Relaxed point defects in MgB7 (Imma)

Each is one defect in a periodic cell, named by the atoms that it adds and removes. Nearby atoms may have rearranged, and its site needn't be the most stable one. Unless it was free, the lattice is the bulk crystal's, which may come from another functional.

One interstitial H atom (B112HMg16, charge -1), loosely relaxed in r2SCAN:
129
Lattice="-5.9571 0 -8.0997 -5.9571 0 8.0997 0 10.4362 0" pbc="T T T"
B -5.973 6.937 -7.889
B -5.972 8.711 -7.89
B -6.921 5.798 -6.771
B -5.06 5.857 -6.781
B -6.918 9.848 -6.775
B -5.059 9.787 -6.783
B -5.972 0.888 -6.687
B -5.975 4.32 -6.687
Mg -4.482 2.604 -6.079
H -7.055 7.823 -5.674
Mg -5.523 7.822 -5.069
B -5.971 1.494 -4.983
B -5.974 3.713 -4.977
B -7.49 0.831 -4.406
B -4.469 0.818 -4.405
B -7.489 4.378 -4.401
B -4.469 4.385 -4.402
B -8.968 1.74 -3.821
B -2.998 1.731 -3.842
B -8.969 3.467 -3.819
B -2.994 3.475 -3.841
B -7.478 6.01 -3.686
B -4.461 6.01 -3.67
B -7.48 9.632 -3.69
B -4.46 9.626 -3.67
B -5.972 6.666 -3.094
B -5.976 8.978 -3.093
Mg -6.002 2.598 -2.937
B -9.883 0.665 -2.72
B -8.022 0.663 -2.722
B -3.923 0.661 -2.718
B -2.066 0.657 -2.73
B -9.885 4.539 -2.717
B -8.023 4.544 -2.719
B -3.92 4.542 -2.717
B -2.064 4.55 -2.73
B -8.952 6.065 -2.617
B -2.992 6.074 -2.61
B -8.952 9.574 -2.624
B -2.992 9.566 -2.614
Mg -7.478 7.822 -2.07
Mg -4.501 7.821 -1.981
Mg -1.508 7.822 -2.019
B -5.968 6.074 -1.408
B -5.969 9.572 -1.412
B -6.899 0.661 -1.312
B -5.043 0.66 -1.308
B -6.898 4.546 -1.311
B -5.041 4.549 -1.307
Mg -8.961 2.607 -1.098
Mg -2.943 2.607 -1.097
B -8.948 6.687 -0.93
B -2.992 6.694 -0.911
B -8.948 8.955 -0.93
B -2.993 8.951 -0.909
B -10.462 6.027 -0.361
B -7.434 6.026 -0.356
B -1.479 6.005 -0.355
B -10.459 9.62 -0.361
B -7.437 9.62 -0.357
B -1.48 9.64 -0.356
B -4.496 6.029 -0.342
B -4.496 9.617 -0.343
B -5.974 1.732 -0.193
B -5.973 3.475 -0.192
B -5.962 6.947 0.221
B -5.964 8.698 0.221
B -1.479 0.847 0.341
B -1.48 4.361 0.345
B -10.459 0.811 0.36
B -7.442 0.814 0.366
B -4.501 0.812 0.373
B -10.462 4.397 0.363
B -7.44 4.393 0.369
B -4.502 4.395 0.376
B -8.95 1.474 0.936
B -2.999 1.491 0.935
B -8.951 3.736 0.938
B -2.999 3.716 0.942
Mg -8.68 7.819 1.082
Mg -2.403 7.824 1.17
B -6.9 5.87 1.333
B -5.039 5.867 1.338
B -6.9 9.775 1.331
B -5.041 9.777 1.337
B -5.975 0.86 1.436
B -5.974 4.347 1.434
Mg -7.464 2.603 2.03
Mg -4.493 2.603 2.031
Mg -1.513 2.604 2.034
B -8.956 0.86 2.629
B -3.008 0.892 2.645
B -8.954 4.346 2.627
B -3.008 4.32 2.645
B -2.061 5.816 2.72
B -9.885 5.859 2.729
B -8.028 5.872 2.733
B -3.907 5.861 2.734
B -9.885 9.781 2.728
B -8.027 9.77 2.732
B -3.907 9.785 2.731
B -2.061 9.83 2.715
Mg -5.624 7.825 2.954
B -5.982 1.474 3.124
B -5.981 3.73 3.126
B -7.488 0.809 3.689
B -4.468 0.822 3.701
B -7.484 4.399 3.691
B -4.471 4.388 3.703
B -8.954 6.943 3.848
B -2.978 6.936 3.85
B -8.953 8.698 3.849
B -2.979 8.705 3.847
B -7.479 6.03 4.414
B -4.455 6.019 4.423
B -7.48 9.612 4.413
B -4.452 9.621 4.421
B -5.975 6.698 4.981
B -5.975 8.947 4.981
Mg -5.882 2.601 5.161
Mg -4.488 7.822 6.091
B -5.968 6.076 6.681
B -5.967 9.572 6.675
B -6.895 0.67 6.764
B -5.043 0.664 6.773
B -6.895 4.539 6.767
B -5.046 4.546 6.776
B -5.96 1.742 7.869
B -5.962 3.468 7.872

One interstitial H atom (B224HMg32, charge +1), relaxed in r2SCAN:
257
Lattice="0 -10.4362 8.0997 0 10.4362 8.0997 -11.9142 0 8.0997" pbc="T T T"
B -0.933 -0.668 1.319
B 0 0.854 1.39
B -2.062 -0.675 2.724
Mg -0.001 -2.647 2.956
B 0 1.273 3.108
B -0.001 3.944 3.105
H -0.001 2.609 3.334
B -4.45 0.817 3.688
B -1.538 0.778 3.694
B -2.984 -1.74 3.851
B -2.97 1.734 4.246
B -4.451 -0.815 4.413
B -1.513 -0.832 4.416
B 0 -3.743 4.988
B -0.001 -1.487 4.985
B -3.902 0.665 5.374
B -2.053 0.656 5.378
B -2.053 4.562 5.378
B -2.98 -4.357 5.477
B -2.984 -0.868 5.48
Mg -4.472 -2.612 6.078
Mg -1.491 -2.614 6.077
B 0.001 -4.357 6.672
B -5.957 -0.861 6.674
B -0.001 -0.869 6.674
B 0 6.086 6.673
B -0.929 -5.883 6.775
B -6.884 0.666 6.778
B -5.03 0.666 6.778
B -0.929 0.656 6.78
B -0.929 4.562 6.78
Mg -3.039 2.61 7.027
B -2.98 -3.741 7.166
B -2.98 -1.478 7.163
B -4.487 -4.405 7.739
B -1.473 -4.401 7.733
B -10.442 -0.817 7.734
B -7.428 -0.814 7.739
B -4.486 -0.815 7.738
B -1.473 -0.818 7.74
B -4.485 6.032 7.738
B -1.473 6.036 7.739
B 0 -8.699 7.897
B 0 -6.954 7.899
B -5.957 1.736 7.902
B 0 1.732 7.899
B -5.957 3.483 7.903
B 0 3.486 7.9
B -5.958 -3.484 8.298
B 0 -3.483 8.298
B -5.957 -1.735 8.299
B 0 -1.736 8.301
B 0 6.954 8.299
B 0 8.701 8.301
B -4.487 -6.032 8.463
B -1.478 -6.03 8.456
B -10.437 0.814 8.455
B -7.427 0.814 8.463
B -4.486 0.814 8.463
B -1.474 0.815 8.462
B -4.486 4.404 8.464
B -1.473 4.404 8.462
B -2.978 -8.958 9.036
B -2.978 -6.696 9.035
B -8.936 1.478 9.036
B -2.978 1.474 9.038
B -8.937 3.739 9.035
B -2.979 3.744 9.038
Mg -8.912 -2.626 9.191
Mg -3.003 -2.594 9.191
Mg -3.003 7.81 9.191
B -6.885 -4.553 9.422
B -5.034 -4.552 9.423
B -0.933 -4.548 9.418
B -10.981 -0.668 9.418
B -6.881 -0.665 9.423
B -5.029 -0.665 9.423
B -0.928 -0.663 9.423
B -6.881 5.884 9.422
B -5.029 5.883 9.423
B -0.928 5.882 9.422
B -5.959 -6.08 9.528
B 0 -6.069 9.489
B -5.956 0.862 9.528
B 0.001 0.865 9.526
B -5.957 4.356 9.528
B -0.001 4.354 9.527
Mg -4.474 -7.827 10.115
Mg -1.49 -7.827 10.128
Mg -10.425 2.609 10.128
Mg -7.441 2.609 10.115
Mg -4.467 2.609 10.127
Mg -1.493 2.609 10.132
B -2.984 -9.58 10.717
B -2.985 -6.076 10.718
B -8.929 0.857 10.717
B -2.979 0.862 10.724
B -8.931 4.361 10.717
B -2.98 4.355 10.725
B -9.862 -4.554 10.829
B -8.008 -4.554 10.828
B -3.914 -4.551 10.828
B -2.062 -4.544 10.823
B -9.853 -0.675 10.823
B -8.001 -0.668 10.828
B -3.907 -0.664 10.829
B -2.052 -0.665 10.829
B -8.001 5.885 10.827
B -3.907 5.882 10.829
B -2.052 5.882 10.828
B -3.914 9.768 10.828
Mg -5.957 -2.608 11.06
Mg 0 -2.569 11.056
Mg -5.957 7.828 11.06
B -5.955 -8.958 11.215
B -5.956 -6.695 11.215
B -5.958 1.478 11.215
B 0.001 1.474 11.212
B -5.959 3.741 11.215
B -0.001 3.745 11.212
B -10.406 -6.033 11.788
B -7.463 -6.034 11.788
B -4.449 -6.035 11.788
B -1.537 -5.997 11.794
B -10.377 0.778 11.794
B -7.464 0.816 11.788
B -4.452 0.815 11.788
B -1.508 0.815 11.788
B -10.377 4.439 11.794
B -7.465 4.401 11.787
B -4.451 4.403 11.789
B -1.508 4.403 11.788
B -2.984 -3.477 11.95
B -8.931 6.959 11.949
B -8.933 -3.485 11.952
B -8.931 -1.74 11.951
B -2.981 -1.733 11.953
B -2.981 6.951 11.952
B -8.935 -6.954 12.349
B -2.97 -6.953 12.347
B -8.944 1.734 12.346
B -2.98 1.735 12.348
B -8.944 3.483 12.346
B -2.98 3.482 12.349
B -10.406 -4.404 12.514
B -7.464 -4.404 12.512
B -4.451 -4.403 12.513
B -1.513 -4.386 12.515
B -10.401 -0.832 12.515
B -7.463 -0.815 12.514
B -4.451 -0.813 12.512
B -1.509 -0.813 12.514
B -10.402 6.05 12.515
B -7.464 6.033 12.513
B -4.451 6.032 12.512
B -1.509 6.031 12.513
B -5.956 -3.744 13.087
B 0 -3.731 13.084
B -5.958 -1.475 13.087
B -0.001 -1.476 13.088
B -5.957 6.692 13.087
B -5.958 8.962 13.087
Mg -5.984 -7.828 13.242
Mg -5.929 2.608 13.242
Mg 0 2.608 13.227
B -8.008 -9.77 13.472
B -9.862 -5.884 13.472
B -8.008 -5.883 13.472
B -3.902 -5.883 13.474
B -9.861 0.656 13.477
B -8.012 0.665 13.474
B -3.906 0.666 13.472
B -2.052 0.667 13.472
Mg -11.91 2.607 13.452
B -9.862 4.562 13.477
B -8.013 4.553 13.474
B -3.906 4.553 13.473
B -2.052 4.552 13.472
B -8.933 -4.357 13.577
B -2.983 -4.35 13.579
B -8.931 -0.868 13.58
B -2.981 -0.861 13.578
B -8.931 6.086 13.579
B -8.934 9.575 13.578
Mg -10.424 -2.614 14.177
Mg -7.442 -2.612 14.179
Mg -4.472 -2.606 14.178
Mg -1.491 -2.604 14.177
Mg -10.424 7.832 14.176
Mg -7.443 7.83 14.179
B -5.956 -4.358 14.773
B -5.959 -0.861 14.774
B -0.001 -0.862 14.773
B -5.958 6.078 14.773
B -10.985 -5.883 14.875
B -6.884 -5.884 14.878
B -5.029 -5.885 14.878
B -10.986 0.655 14.88
B -6.885 0.666 14.878
B -5.03 0.665 14.878
B -0.929 0.664 14.875
B -10.986 4.562 14.88
B -6.885 4.552 14.878
B -5.03 4.552 14.878
Mg -8.916 -7.826 15.098
Mg -8.871 2.61 15.128
Mg -2.998 2.61 15.098
B -8.933 -3.741 15.265
B -2.978 -3.74 15.262
B -8.936 -1.477 15.263
B -2.981 -1.477 15.266
B -8.935 6.696 15.262
B -8.935 8.96 15.266
B -10.441 -4.401 15.833
B -7.428 -4.405 15.839
B -10.442 -0.819 15.839
B -7.428 -0.814 15.838
B -4.486 -0.814 15.839
B -1.473 -0.817 15.834
B -10.442 6.036 15.839
B -7.429 6.032 15.838
B -5.957 1.736 16.001
B -5.957 3.483 16.002
B -5.956 -3.483 16.398
B -5.958 -1.735 16.399
B -10.436 -6.031 16.555
B -7.427 -6.032 16.563
B -10.441 0.814 16.562
B -7.428 0.814 16.563
B -4.487 0.814 16.562
B -1.478 0.814 16.555
B -10.441 4.404 16.562
B -7.428 4.405 16.563
B -8.935 1.474 17.138
B -8.936 3.744 17.138
Mg -8.911 -2.594 17.291
B -10.981 -4.548 17.517
B -10.986 -0.663 17.522
B -6.885 -0.664 17.523
B -5.033 -0.665 17.522
B -10.987 5.882 17.522
B -5.958 0.863 17.627
Mg -10.422 2.609 18.231
Mg -7.447 2.609 18.228
B -8.934 0.862 18.824
B -8.935 4.356 18.824
B -9.853 -4.544 18.923
B -9.862 -0.664 18.928
B -8.007 -0.664 18.928
B -10.406 0.815 19.888
B -7.463 0.814 19.888
B -8.933 -1.733 20.052
B -8.935 1.735 20.448
B -10.406 -0.813 20.613
B -7.463 -0.814 20.612
B -9.862 0.667 21.572
B -10.986 0.665 22.974

One interstitial Li atom (B224LiMg32, charge +1), relaxed in r2SCAN:
257
Lattice="0 -10.4362 8.0997 0 10.4362 8.0997 -11.9142 0 8.0997" pbc="T T T"
B -0.888 -0.654 1.327
B -2.031 -0.662 2.751
B -4.455 0.821 3.695
B -1.502 0.82 3.695
B -2.978 -1.739 3.853
B -2.978 1.738 4.256
B -4.453 -0.817 4.419
B -1.503 -0.817 4.419
B -0.001 -3.745 4.989
B -0.001 -1.477 4.988
B -3.906 0.665 5.377
B -2.051 0.665 5.377
B -2.05 4.551 5.371
B -2.978 -4.358 5.48
B -2.979 -0.867 5.478
Mg -4.47 -2.611 6.083
Mg -1.486 -2.611 6.084
B -5.957 -0.864 6.675
B -0.001 -0.864 6.675
B -0.924 -5.886 6.779
B -6.883 0.662 6.778
B -5.029 0.663 6.779
B -0.928 0.663 6.78
B -0.927 4.547 6.775
Mg -2.979 2.594 7.01
B -2.978 -3.747 7.166
B -2.979 -1.476 7.164
B -4.486 -4.408 7.739
B -1.471 -4.408 7.739
B -10.434 -0.816 7.736
B -7.426 -0.816 7.738
B -4.485 -0.817 7.739
B -1.471 -0.816 7.739
B -4.491 6.021 7.728
B -1.466 6.021 7.727
B -5.957 1.732 7.901
B 0.001 1.732 7.9
B -5.956 3.479 7.9
B 0 3.479 7.9
B -5.956 -3.486 8.3
B -0.001 -3.486 8.3
B -5.956 -1.737 8.3
B -0.001 -1.737 8.3
B -1.438 -9.587 8.445
B -4.491 -6.039 8.462
B -1.465 -6.039 8.461
B -10.432 0.82 8.459
B -7.427 0.813 8.462
B -4.486 0.812 8.464
B -1.47 0.813 8.464
B -4.484 4.392 8.458
B -1.472 4.392 8.458
B -2.978 -8.888 9.023
B -2.979 -6.713 9.031
B -8.93 1.478 9.036
B -2.978 1.472 9.038
B -8.932 3.741 9.035
B -2.979 3.732 9.039
Mg -8.901 -2.611 9.187
Mg -2.978 -2.605 9.191
Mg -2.973 7.405 9.211
B -6.886 -4.555 9.422
B -5.03 -4.558 9.422
B -0.927 -4.558 9.422
B -10.974 -0.659 9.421
B -6.884 -0.667 9.422
B -5.029 -0.667 9.424
B -0.928 -0.667 9.425
B -6.882 5.882 9.422
B -5.03 5.872 9.419
B -0.927 5.871 9.419
B -5.964 -6.082 9.527
B -11.899 0.876 9.525
B -5.957 0.859 9.528
B -5.954 4.351 9.526
B -0.004 4.351 9.526
Mg -4.482 -7.81 10.145
Mg -1.475 -7.81 10.145
Mg -10.415 2.613 10.132
Mg -7.444 2.605 10.126
Mg -4.47 2.6 10.124
Mg -1.486 2.599 10.125
B -2.978 -9.557 10.741
B -2.979 -6.085 10.725
B -8.933 0.862 10.722
B -2.978 0.86 10.727
B -2.979 4.339 10.729
B -8.932 4.356 10.723
B -9.865 -4.554 10.828
B -8.011 -4.554 10.827
B -3.906 -4.559 10.824
B -2.051 -4.559 10.823
B -9.859 -0.664 10.827
B -8.008 -0.666 10.827
B -3.905 -0.667 10.831
B -2.052 -0.667 10.831
B -8.006 5.882 10.828
B -3.91 5.859 10.844
B -2.046 5.859 10.844
B -3.926 9.774 10.85
Mg -11.832 -2.617 11.072
Mg -5.962 -2.607 11.052
Mg -6.023 7.818 11.071
B -5.962 -8.958 11.215
B -5.964 -6.691 11.217
B -11.909 1.478 11.215
B -5.956 1.472 11.216
B 0.001 1.472 11.216
B -11.908 3.745 11.217
B -5.956 3.739 11.213
B -0.001 3.739 11.213
B -10.408 -6.034 11.788
B -7.468 -6.032 11.788
B -4.452 -6.035 11.789
B -1.505 -6.035 11.789
B -10.406 0.813 11.787
B -7.465 0.813 11.788
B -4.449 0.813 11.791
B -1.508 0.813 11.791
B -10.402 4.404 11.789
B -7.462 4.402 11.788
B -4.451 4.394 11.792
B -1.505 4.393 11.792
B -2.978 -3.486 11.946
B -8.938 -3.483 11.95
B -8.937 -1.736 11.95
B -2.978 -1.737 11.957
B -2.978 6.947 11.956
B -8.934 6.953 11.95
B -8.937 -6.954 12.349
B -8.936 1.734 12.348
B -8.934 3.482 12.349
B -2.979 -6.954 12.352
B -2.978 1.731 12.356
B -2.978 3.476 12.354
B -10.408 -4.405 12.514
B -7.468 -4.405 12.511
B -4.452 -4.407 12.507
B -1.505 -4.407 12.506
B -10.408 -0.814 12.511
B -7.467 -0.815 12.511
B -4.45 -0.815 12.515
B -1.506 -0.816 12.515
B -10.404 6.032 12.511
B -7.463 6.031 12.513
B -4.451 6.03 12.517
B -1.505 6.029 12.517
B -5.96 -3.746 13.083
B -5.962 -1.476 13.083
B -5.955 6.691 13.089
B -5.957 8.959 13.088
Mg -5.974 -7.83 13.247
Mg -11.897 2.606 13.246
Mg -5.984 2.611 13.236
B -8.006 -9.772 13.471
B -9.863 -5.884 13.472
B -8.011 -5.883 13.472
B -3.906 -5.885 13.471
B -9.865 0.664 13.471
B -8.014 0.664 13.471
B -3.908 0.664 13.476
B -2.049 0.664 13.476
B -9.86 4.553 13.473
B -8.007 4.552 13.472
B -3.907 4.552 13.473
B -2.049 4.552 13.473
B -8.937 -4.356 13.577
B -2.978 -4.361 13.563
B -8.939 -0.863 13.575
B -2.979 -0.861 13.585
B -8.933 6.08 13.577
B -8.933 9.573 13.575
Mg -10.427 -2.61 14.179
Mg -7.453 -2.612 14.167
Mg -4.47 -2.614 14.154
Mg -1.487 -2.614 14.153
Mg -10.418 7.824 14.166
Mg -7.444 7.826 14.178
B -11.912 -4.358 14.774
B -5.958 -4.357 14.77
B -5.971 -0.863 14.764
B -11.912 6.08 14.77
B -5.957 6.078 14.774
B -10.984 -5.883 14.877
B -6.884 -5.885 14.877
B -5.03 -5.889 14.875
B -10.988 0.662 14.877
B -6.896 0.668 14.872
B -5.048 0.672 14.864
B -0.909 0.671 14.864
B -10.987 4.551 14.877
B -6.887 4.554 14.877
B -5.033 4.55 14.878
Mg -8.925 -7.826 15.107
Mg -8.946 2.611 15.107
Mg -2.978 2.68 15.056
B -2.978 -3.754 15.233
B -8.934 -3.743 15.264
B -8.939 -1.477 15.262
B -2.979 -1.511 15.285
B -8.936 6.694 15.264
B -8.933 8.959 15.262
B -10.442 -4.404 15.838
B -7.428 -4.405 15.838
B -10.444 -0.816 15.837
B -7.438 -0.815 15.836
B -4.528 -0.816 15.814
B -1.429 -0.816 15.814
B -10.443 6.031 15.838
B -7.43 6.032 15.837
B -11.897 -8.693 15.992
B -11.905 -6.952 15.999
B -5.974 1.744 15.992
B -5.966 3.485 15.999
B -5.959 -3.483 16.398
B -5.972 -1.735 16.399
B -11.913 6.953 16.398
B -11.9 8.701 16.399
B -4.519 0.849 16.544
B -10.438 -6.033 16.561
B -7.425 -6.034 16.562
B -10.444 0.813 16.561
B -7.44 0.821 16.559
B -10.445 4.402 16.563
B -7.433 4.404 16.561
Li -2.979 -0.438 17.086
B -8.94 1.478 17.135
B -8.94 3.742 17.135
Mg -8.965 -2.611 17.288
B -10.985 -4.555 17.522
B -10.987 -0.666 17.522
B -6.897 -0.658 17.521
B -5.069 -0.654 17.526
B -10.99 5.882 17.522
B -11.909 -6.082 17.627
B -11.913 0.859 17.627
B -5.971 0.876 17.625
Mg -10.426 2.606 18.226
Mg -7.456 2.613 18.232
B -8.937 0.862 18.822
B -8.94 4.356 18.822
B -9.86 -4.554 18.927
B -9.863 -0.666 18.927
B -8.012 -0.664 18.927
Mg -11.908 -2.607 19.151
B -10.406 0.813 19.888
B -7.466 0.813 19.887
B -8.934 -1.736 20.05
B -8.935 1.734 20.448
B -10.404 -0.815 20.61
B -7.463 -0.815 20.611
B -11.91 -3.746 21.182
B -11.911 -1.476 21.182
Mg -11.887 2.61 21.335
B -9.857 0.664 21.57
B -11.902 -0.863 22.863
B -10.975 0.667 22.972

One interstitial O atom (B112Mg16O, charge -2), loosely relaxed in r2SCAN:
129
Lattice="-5.9571 0 -8.0997 -5.9571 0 8.0997 0 10.4362 0" pbc="T T T"
B -5.946 6.907 -7.918
B -5.965 8.685 -7.888
B -6.845 5.722 -6.813
B -5.039 5.837 -6.805
B -6.909 9.836 -6.754
B -5.056 9.771 -6.772
B -5.962 0.883 -6.675
B -5.929 4.276 -6.72
Mg -4.464 2.598 -6.068
Mg -7.463 2.622 -6.04
Mg -5.858 7.903 -5.139
B -5.962 1.488 -4.972
B -5.952 3.724 -4.991
B -7.487 0.842 -4.384
B -4.458 0.82 -4.4
B -7.474 4.382 -4.418
B -4.455 4.393 -4.416
B -2.985 1.734 -3.841
B -8.965 1.752 -3.798
B -8.958 3.474 -3.814
B -2.985 3.478 -3.848
B -7.492 6.015 -3.686
B -4.461 6.026 -3.691
B -7.485 9.64 -3.669
B -4.456 9.625 -3.675
B -5.968 6.674 -3.1
B -5.968 8.976 -3.086
Mg -6.102 2.66 -2.957
B -9.878 0.69 -2.695
B -8.014 0.675 -2.698
B -3.914 0.666 -2.717
B -2.054 0.659 -2.723
B -9.863 4.521 -2.719
B -7.98 4.537 -2.738
B -3.916 4.547 -2.73
B -2.056 4.546 -2.738
B -8.95 6.054 -2.602
B -2.987 6.069 -2.625
B -8.957 9.597 -2.589
B -2.985 9.571 -2.626
Mg -7.485 7.812 -2.081
Mg -10.424 7.81 -2.019
Mg -4.473 7.814 -2.015
Mg -1.476 7.807 -1.974
B -5.957 6.08 -1.411
B -5.961 9.571 -1.41
B -6.886 0.663 -1.299
B -5.031 0.665 -1.307
B -6.882 4.554 -1.309
B -5.028 4.55 -1.311
Mg -9.025 2.635 -1.11
Mg -2.907 2.626 -1.09
B -2.98 8.99 -0.955
B -8.931 6.679 -0.923
B -2.974 6.652 -0.935
B -8.937 8.946 -0.912
B -10.441 6.005 -0.377
B -7.422 6.028 -0.351
B -1.45 5.985 -0.361
B -4.492 9.626 -0.351
B -4.488 6.027 -0.347
B -10.455 9.607 -0.347
B -7.429 9.614 -0.346
B -1.468 9.628 -0.341
B -5.957 1.733 -0.186
B -5.951 3.479 -0.189
B -5.951 6.948 0.219
B -5.956 8.696 0.222
B -1.445 4.337 0.336
B -10.43 4.368 0.346
B -10.445 0.802 0.37
B -7.424 0.809 0.378
B -4.485 0.817 0.379
B -1.464 0.836 0.367
B -7.415 4.392 0.371
B -4.478 4.397 0.375
B -8.932 1.474 0.938
B -8.922 3.723 0.936
B -2.976 3.723 0.944
B -2.984 1.49 0.951
Mg -3.029 7.951 1.029
Mg -8.831 7.786 1.109
B -6.882 5.874 1.333
B -5.021 5.877 1.344
B -6.886 9.767 1.34
B -5.028 9.773 1.344
B -5.955 0.859 1.446
B -5.95 4.351 1.434
Mg -7.445 2.605 2.038
Mg -4.462 2.62 2.056
O -1.616 7.567 2.198
B -8.944 0.857 2.634
B -2.965 4.345 2.643
B -8.94 4.351 2.621
B -1.933 6.139 2.62
B -2.989 0.891 2.665
B -9.877 5.867 2.718
B -8.013 5.875 2.731
B -9.878 9.774 2.736
B -8.014 9.767 2.737
B -2.047 9.826 2.746
B -3.866 5.898 2.755
B -3.892 9.783 2.77
Mg -5.689 7.774 2.997
B -5.968 1.478 3.131
B -5.966 3.744 3.124
B -7.476 0.812 3.696
B -4.458 0.821 3.712
B -7.472 4.4 3.686
B -4.429 4.399 3.676
B -8.947 6.946 3.843
B -8.944 8.695 3.851
B -3.01 8.714 3.925
B -3.038 6.95 3.959
B -7.476 6.029 4.415
B -4.453 6.005 4.446
B -7.473 9.611 4.42
B -4.456 9.643 4.458
B -5.972 6.673 4.996
B -5.971 8.953 5.002
Mg -5.798 2.629 5.162
B -5.942 6.05 6.673
B -5.958 9.561 6.694
B -5.036 0.649 6.793
B -6.888 0.654 6.782
B -6.881 4.522 6.757
B -5.017 4.519 6.764
B -5.926 3.436 7.848
B -5.942 1.721 7.876

One interstitial C atom (B112CMg16, charge +2), relaxed in r2SCAN:
129
Lattice="-5.9571 0 -8.0997 -5.9571 0 8.0997 0 10.4362 0" pbc="T T T"
B -5.96 6.968 -7.932
B -5.961 8.688 -7.932
B -6.905 5.939 -6.793
B -5.015 5.939 -6.793
B -6.904 9.718 -6.797
B -5.017 9.717 -6.797
B -5.96 0.761 -6.731
B -5.96 4.46 -6.726
Mg -5.961 7.831 -5.168
B -5.96 1.217 -4.977
B -5.961 3.997 -4.953
C -5.96 2.605 -4.756
B -7.537 0.709 -4.419
B -4.383 0.709 -4.419
B -7.541 4.513 -4.417
B -4.381 4.514 -4.418
B -8.922 1.732 -3.87
B -2.997 1.733 -3.871
B -8.923 3.49 -3.867
B -2.999 3.49 -3.867
B -7.481 6.084 -3.69
B -4.44 6.085 -3.691
B -7.482 9.572 -3.69
B -4.438 9.572 -3.69
B -5.961 6.735 -3.123
B -5.96 8.921 -3.122
B -8.013 0.648 -2.735
B -3.907 0.649 -2.736
B -9.863 0.671 -2.739
B -2.057 0.672 -2.74
B -9.863 4.55 -2.736
B -2.059 4.55 -2.736
B -8.013 4.574 -2.733
B -3.909 4.575 -2.734
B -8.95 6.089 -2.621
B -2.971 6.089 -2.622
B -8.95 9.566 -2.625
B -2.97 9.568 -2.627
Mg -5.956 2.618 -2.542
Mg -7.451 7.829 -2.014
Mg -4.469 7.829 -2.015
B -5.96 6.096 -1.436
B -5.96 9.564 -1.443
B -6.891 0.643 -1.332
B -5.029 0.643 -1.332
B -6.891 4.579 -1.329
B -5.028 4.58 -1.328
Mg -9.015 2.611 -1.096
Mg -2.9 2.611 -1.095
B -8.944 6.709 -0.944
B -2.975 6.709 -0.945
B -8.946 8.947 -0.942
B -2.974 8.947 -0.944
B -7.431 6.046 -0.37
B -4.488 6.047 -0.37
B -10.447 6.052 -0.381
B -1.473 6.051 -0.381
B -10.447 9.605 -0.383
B -7.434 9.612 -0.373
B -4.486 9.613 -0.373
B -1.474 9.606 -0.383
B -5.96 1.727 -0.209
B -5.959 3.494 -0.205
B -5.96 6.962 0.192
B -5.959 8.698 0.19
B -7.428 0.801 0.346
B -4.492 0.802 0.346
B -10.438 0.785 0.356
B -1.482 0.784 0.356
B -10.44 4.433 0.361
B -7.426 4.418 0.351
B -4.493 4.42 0.352
B -1.48 4.434 0.361
B -8.932 1.435 0.922
B -2.989 1.435 0.922
B -8.931 3.787 0.926
B -2.989 3.787 0.926
Mg -8.874 7.828 1.09
Mg -3.044 7.827 1.09
B -6.883 5.893 1.313
B -5.037 5.894 1.313
B -6.882 9.765 1.309
B -5.037 9.766 1.309
B -5.96 0.858 1.415
B -5.959 4.363 1.416
Mg -10.405 2.609 1.922
Mg -1.513 2.609 1.919
Mg -7.451 2.61 2.002
Mg -4.468 2.61 2.003
B -8.932 0.845 2.606
B -2.987 0.845 2.607
B -8.932 4.378 2.605
B -2.989 4.378 2.606
B -9.838 5.936 2.712
B -7.992 5.896 2.722
B -3.928 5.896 2.722
B -2.083 5.935 2.713
B -9.839 9.722 2.709
B -2.08 9.722 2.711
B -7.993 9.76 2.718
B -3.927 9.76 2.719
Mg -5.958 7.831 2.956
B -5.96 1.477 3.09
B -5.961 3.744 3.097
B -7.467 0.82 3.675
B -4.453 0.82 3.675
B -7.466 4.403 3.679
B -4.455 4.403 3.679
B -8.906 6.968 3.849
B -3.014 6.968 3.85
B -8.906 8.689 3.85
B -3.014 8.689 3.851
B -7.462 6.028 4.408
B -4.459 6.028 4.409
B -7.462 9.627 4.405
B -4.458 9.626 4.406
B -5.961 6.683 4.982
B -5.96 8.974 4.979
Mg -5.959 2.602 5.105
Mg -7.446 7.829 6.052
Mg -4.474 7.829 6.053
B -5.96 6.078 6.666
B -5.961 9.579 6.66
B -6.887 0.669 6.771
B -5.035 0.669 6.771
B -6.887 4.55 6.775
B -5.033 4.55 6.775
B -5.96 1.727 7.923
B -5.96 3.49 7.926
